Relaxed structures: CdInPS

In CdInPS, a fraction x of the S atoms was replaced by Se. Every composition used one cell of 12 atoms with 3 of these sites, and the atoms and the lattice relaxed.

CdInPS (R3m), relaxed in SG4 (VASP):
{"group": "R3m", "cell": {"a": 4.136, "c": 20.305}, "sites": [["Cd", "3a", 0, 0, 0.9997], ["In", "3a", 0, 0, 0.4965], ["P", "3a", 0, 0, 0.1239], ["S", "3a", 0, 0, 0.6209]]}

CdInPS (R3m), relaxed in r2SCAN+D3(BJ)-ATM (our DFT code):
{"group": "R3m", "cell": {"a": 4.148, "c": 20.385}, "sites": [["Cd", "3a", 0, 0, 0.0001], ["In", "3a", 0, 0, 0.5036], ["P", "3a", 0, 0, 0.8759], ["S", "3a", 0, 0, 0.3794]]}

CdInPS (started in R3m), relaxed in HISS (our DFT code):
{"group": "Cm", "cell": {"a": 7.17, "b": 4.139, "c": 7.19, "beta": 109.43}, "sites": [["Cd", "2a", 0.0002, 0, 0.0006], ["In", "2a", 0.0035, 0.5, 0.5105], ["P", "2a", 0.3756, 0.5, 0.6267], ["S", "2a", 0.3797, 0, 0.1392]]}

CdInPS (started in R3m), relaxed in rev-vdW-DF2 (CP2K):
{"group": "Cm", "cell": {"a": 7.279, "b": 4.203, "c": 7.3, "beta": 109.41}, "sites": [["Cd", "2a", 0.4999, 0.5, 0.0006], ["In", "2a", 0.0037, 0.5, 0.5102], ["P", "2a", 0.3762, 0.5, 0.6278], ["S", "2a", 0.3793, 0, 0.1385]]}

Cd3In3P3SeS2 (Cm), relaxed in PBEsol (our DFT code):
{"group": "Cm", "cell": {"a": 7.205, "b": 12.482, "c": 7.238, "beta": 109.37}, "sites": [["Cd", "2a", 0.4894, 0.5, 0.9972], ["Cd", "4b", 0.0042, 0.327, 0.9979], ["In", "2a", 0.0058, 0.5, 0.5187], ["In", "4b", 0.0037, 0.1664, 0.5105], ["P", "2a", 0.3767, 0.5, 0.6288], ["P", "4b", 0.3761, 0.1679, 0.6291], ["S", "4b", 0.3793, 0.334, 0.1388], ["Se", "2a", 0.3787, 0, 0.134]]}

Cd3In3P3SeS2 (Cm), relaxed in r2SCAN (our DFT code):
{"group": "Cm", "cell": {"a": 7.249, "b": 12.558, "c": 7.294, "beta": 109.34}, "sites": [["Cd", "2a", 0.4893, 0.5, 0.9964], ["Cd", "4b", 0.0038, 0.3272, 0.997], ["In", "2a", 0.0058, 0.5, 0.5188], ["In", "4b", 0.0038, 0.1664, 0.5108], ["P", "2a", 0.3762, 0.5, 0.6277], ["P", "4b", 0.3757, 0.1679, 0.6279], ["S", "4b", 0.3799, 0.3339, 0.1405], ["Se", "2a", 0.3792, 0, 0.1357]]}

Cd3In3P3SeS2 (Cm), relaxed in SG4 (VASP):
{"group": "Cm", "cell": {"a": 7.202, "b": 12.476, "c": 7.239, "beta": 109.35}, "sites": [["Cd", "2a", 0.011, 0, 0.0032], ["Cd", "4b", 0.4959, 0.173, 0.0025], ["In", "2a", 0.4941, 0, 0.481], ["In", "4b", 0.4962, 0.3336, 0.4894], ["P", "2a", 0.1235, 0, 0.3718], ["P", "4b", 0.124, 0.3321, 0.3715], ["S", "4b", 0.1205, 0.166, 0.8603], ["Se", "2a", 0.1212, 0.5, 0.8653]]}

Cd3In3P3SeS2 (Cm), relaxed in r2SCAN+D3(BJ)-ATM (our DFT code):
{"group": "Cm", "cell": {"a": 7.222, "b": 12.51, "c": 7.266, "beta": 109.33}, "sites": [["Cd", "2a", 0.4892, 0.5, 0.9963], ["Cd", "4b", 0.0039, 0.3271, 0.997], ["In", "2a", 0.0058, 0.5, 0.5188], ["In", "4b", 0.0038, 0.1664, 0.5108], ["P", "2a", 0.3762, 0.5, 0.6277], ["P", "4b", 0.3758, 0.1679, 0.628], ["S", "4b", 0.3799, 0.334, 0.1405], ["Se", "2a", 0.3791, 0, 0.1355]]}

Cd3In3P3SeS2 (Cm), relaxed in HISS (our DFT code):
{"group": "Cm", "cell": {"a": 7.207, "b": 12.485, "c": 7.251, "beta": 109.35}, "sites": [["Cd", "2a", 0.0103, 0, 0.0031], ["Cd", "4b", 0.4961, 0.1727, 0.0025], ["In", "2a", 0.4942, 0, 0.481], ["In", "4b", 0.4963, 0.3336, 0.4896], ["P", "2a", 0.124, 0, 0.3733], ["P", "4b", 0.1246, 0.3321, 0.3731], ["S", "4b", 0.1199, 0.1661, 0.859], ["Se", "2a", 0.1205, 0.5, 0.8634]]}

Cd3In3P3SeS2 (Cm), relaxed in rev-vdW-DF2 (CP2K):
{"group": "Cm", "cell": {"a": 7.318, "b": 12.678, "c": 7.364, "beta": 109.33}, "sites": [["Cd", "2a", 0.0097, 0, 0.0031], ["Cd", "4b", 0.4959, 0.173, 0.0025], ["In", "2a", 0.4943, 0, 0.4808], ["In", "4b", 0.4968, 0.3335, 0.49], ["P", "2a", 0.1238, 0, 0.3723], ["P", "4b", 0.1246, 0.3321, 0.3721], ["S", "4b", 0.1201, 0.1659, 0.8595], ["Se", "2a", 0.1204, 0.5, 0.8646]]}

Cd3In3P3Se2S (Cm), relaxed in HSE06 (our DFT code):
{"group": "Cm", "cell": {"a": 7.291, "b": 12.631, "c": 7.36, "beta": 109.27}, "sites": [["Cd", "2a", 0.4929, 0.5, 0.0056], ["Cd", "4b", 0.0066, 0.3393, 0.0064], ["In", "2a", 0.4963, 0, 0.4898], ["In", "4b", 0.4939, 0.3331, 0.4811], ["P", "2a", 0.1246, 0, 0.3725], ["P", "4b", 0.1241, 0.3346, 0.3727], ["S", "2a", 0.1197, 0.5, 0.8576], ["Se", "4b", 0.1202, 0.1674, 0.8615]]}

Cd3In3P3Se2S (Cm), relaxed in PBEsol (our DFT code):
{"group": "Cm", "cell": {"a": 7.244, "b": 12.549, "c": 7.303, "beta": 109.29}, "sites": [["Cd", "2a", 0.0076, 0, 0.9947], ["Cd", "4b", 0.4933, 0.1604, 0.9937], ["In", "2a", 0.0038, 0.5, 0.5104], ["In", "4b", 0.0061, 0.1669, 0.5189], ["P", "2a", 0.3759, 0.5, 0.6292], ["P", "4b", 0.3765, 0.1654, 0.6288], ["S", "2a", 0.3797, 0, 0.1408], ["Se", "4b", 0.3792, 0.3326, 0.1365]]}

Cd3In3P3Se2S (Cm), relaxed in r2SCAN (our DFT code):
{"group": "Cm", "cell": {"a": 7.287, "b": 12.624, "c": 7.359, "beta": 109.26}, "sites": [["Cd", "2a", 0.4928, 0.5, 0.0061], ["Cd", "4b", 0.0069, 0.3395, 0.007], ["In", "2a", 0.4961, 0, 0.4893], ["In", "4b", 0.4939, 0.3331, 0.481], ["P", "2a", 0.1244, 0, 0.3719], ["P", "4b", 0.1239, 0.3345, 0.3722], ["S", "2a", 0.1197, 0.5, 0.8575], ["Se", "4b", 0.1203, 0.1674, 0.8618]]}

Cd3In3P3Se2S (Cm), relaxed in HISS (our DFT code):
{"group": "Cm", "cell": {"a": 7.245, "b": 12.55, "c": 7.316, "beta": 109.28}, "sites": [["Cd", "2a", 0.0072, 0, 0.9944], ["Cd", "4b", 0.4934, 0.1607, 0.9936], ["In", "2a", 0.0038, 0.5, 0.5102], ["In", "4b", 0.0061, 0.1669, 0.519], ["P", "2a", 0.3752, 0.5, 0.627], ["P", "4b", 0.3758, 0.1654, 0.6268], ["S", "2a", 0.3804, 0, 0.1428], ["Se", "4b", 0.3799, 0.3326, 0.1389]]}

CdInPSe (R3m), relaxed in SG4 (VASP):
{"group": "R3m", "cell": {"a": 4.203, "c": 20.899}, "sites": [["Cd", "3a", 0, 0, 0.0034], ["In", "3a", 0, 0, 0.4936], ["P", "3a", 0, 0, 0.1239], ["Se", "3a", 0, 0, 0.62]]}

CdInPSe (R3m), relaxed in r2SCAN+D3(BJ)-ATM (our DFT code):
{"group": "R3m", "cell": {"a": 4.213, "c": 20.97}, "sites": [["Cd", "3a", 0, 0, 0.0035], ["In", "3a", 0, 0, 0.4937], ["P", "3a", 0, 0, 0.124], ["Se", "3a", 0, 0, 0.6198]]}

CdInPSe (started in R3m), relaxed in HISS (our DFT code):
{"group": "Cm", "cell": {"a": 7.283, "b": 4.205, "c": 7.385, "beta": 109.21}, "sites": [["Cd", "2a", 0.0032, 0, 0.0097], ["In", "2a", 0.4937, 0, 0.4812], ["P", "2a", 0.1244, 0, 0.3731], ["Se", "2a", 0.1197, 0.5, 0.859]]}

CdInPSe (R3m), relaxed in rev-vdW-DF2 (CP2K):
{"group": "R3m", "cell": {"a": 4.27, "c": 21.28}, "sites": [["Cd", "3a", 0, 0, 0.0034], ["In", "3a", 0, 0, 0.4938], ["P", "3a", 0, 0, 0.124], ["Se", "3a", 0, 0, 0.62]]}
